Relaxed crystal structures

Al2Si7C7N2 (P3m1), relaxed in r2SCAN:
{"group": "P3m1", "cell": {"a": 3.081, "c": 22.7}, "sites": [["C", "1a", 0, 0, 0], ["Si", "1b", "1/3", "2/3", 0.0265], ["C", "1b", "1/3", "2/3", 0.1106], ["Si", "1c", "2/3", "1/3", 0.1374], ["C", "1c", "2/3", "1/3", 0.2214], ["Si", "1a", 0, 0, 0.2482], ["C", "1a", 0, 0, 0.3323], ["Si", "1b", "1/3", "2/3", 0.359], ["C", "1b", "1/3", "2/3", 0.4431], ["Si", "1c", "2/3", "1/3", 0.4699], ["C", "1c", "2/3", "1/3", 0.554], ["Si", "1a", 0, 0, 0.5807], ["C", "1a", 0, 0, 0.6649], ["Si", "1b", "1/3", "2/3", 0.6915], ["N", "1b", "1/3", "2/3", 0.7699], ["Al", "1c", "2/3", "1/3", 0.8013], ["N", "1c", "2/3", "1/3", 0.8817], ["Al", "1a", 0, 0, 0.9136]]}

AlB4P4N (R3m), relaxed in r2SCAN:
{"group": "R3m", "cell": {"a": 3.191, "c": 39.482}, "sites": [["P", "3a", 0, 0, 0], ["B", "3a", 0, 0, 0.3502], ["P", "3a", 0, 0, 0.3999], ["B", "3a", 0, 0, 0.7499], ["P", "3a", 0, 0, 0.7997], ["B", "3a", 0, 0, 0.1496], ["P", "3a", 0, 0, 0.1993], ["B", "3a", 0, 0, 0.551], ["N", "3a", 0, 0, 0.5915], ["Al", "3a", 0, 0, 0.9394]]}

AlB2P2N (P3m1), relaxed in r2SCAN:
{"group": "P3m1", "cell": {"a": 3.175, "c": 15.671}, "sites": [["P", "1a", 0, 0, 0], ["B", "1b", "1/3", "2/3", 0.0427], ["P", "1b", "1/3", "2/3", 0.1679], ["B", "1c", "2/3", "1/3", 0.2101], ["P", "1c", "2/3", "1/3", 0.3353], ["B", "1a", 0, 0, 0.3775], ["P", "1a", 0, 0, 0.5024], ["B", "1b", "1/3", "2/3", 0.5488], ["N", "1b", "1/3", "2/3", 0.6509], ["Al", "1c", "2/3", "1/3", 0.6876], ["N", "1c", "2/3", "1/3", 0.8089], ["Al", "1a", 0, 0, 0.8474]]}

Al2Si5C5N2 (R3m), relaxed in r2SCAN:
{"group": "R3m", "cell": {"a": 3.082, "c": 52.994}, "sites": [["C", "3a", 0, 0, 0], ["Si", "3a", 0, 0, 0.6779], ["C", "3a", 0, 0, 0.714], ["Si", "3a", 0, 0, 0.3921], ["C", "3a", 0, 0, 0.4282], ["Si", "3a", 0, 0, 0.1062], ["C", "3a", 0, 0, 0.1424], ["Si", "3a", 0, 0, 0.8204], ["C", "3a", 0, 0, 0.8565], ["Si", "3a", 0, 0, 0.5345], ["N", "3a", 0, 0, 0.5682], ["Al", "3a", 0, 0, 0.2482], ["N", "3a", 0, 0, 0.2827], ["Al", "3a", 0, 0, 0.9629]]}

Al2Si7C7N2 (Cmc21), relaxed in r2SCAN:
{"group": "Cmc2_1", "cell": {"a": 3.08, "b": 48.036, "c": 5.041}, "sites": [["Al", "4a", 0, 0.0372, 0.997], ["N", "4a", 0, 0.0386, 0.3811], ["Si", "4a", 0, 0.1485, -0.0165], ["C", "4a", 0, 0.1482, 0.3598], ["Si", "4a", 0, 0.2593, -0.0158], ["C", "4a", 0, 0.2591, 0.3601], ["Si", "4a", 0, 0.3702, -0.0155], ["C", "4a", 0, 0.3698, 0.3602], ["Al", "4a", 0, 0.4807, 1.0046], ["N", "4a", 0, 0.4824, 0.3813], ["Si", "4a", 0, 0.5931, -0.0188], ["C", "4a", 0, 0.5924, 0.3586], ["Si", "4a", 0, 0.7039, -0.016], ["C", "4a", 0, 0.7037, 0.3601], ["Si", "4a", 0, 0.8148, -0.0157], ["C", "4a", 0, 0.8145, 0.3601], ["Si", "4a", 0, 0.9253, -0.011], ["C", "4a", 0, 0.9247, 0.358]]}

Al2Si7C7N2 (Pmn21), relaxed in r2SCAN:
{"group": "Pmn2_1", "cell": {"a": 3.082, "b": 27.727, "c": 4.363}, "sites": [["Al", "2a", 0, 0.0282, 0.995], ["Si", "2a", 0, 0.1396, 0.0226], ["Si", "2a", 0, 0.25, 0.0322], ["Si", "2a", 0, 0.3611, 0.0322], ["Si", "2a", 0, 0.4722, 0.0323], ["Si", "2a", 0, 0.5833, 0.0323], ["Si", "2a", 0, 0.6943, 0.0325], ["Si", "2a", 0, 0.8053, 0.033], ["Al", "2a", 0, 0.916, 0.0059], ["N", "2a", 0, 0.0846, 0.2465], ["C", "2a", 0, 0.1941, 0.2829], ["C", "2a", 0, 0.3055, 0.2825], ["C", "2a", 0, 0.4167, 0.2824], ["C", "2a", 0, 0.5277, 0.2824], ["C", "2a", 0, 0.6388, 0.2824], ["C", "2a", 0, 0.7497, 0.2821], ["C", "2a", 0, 0.8601, 0.2836], ["N", "2a", 0, 0.9729, 0.2457]]}
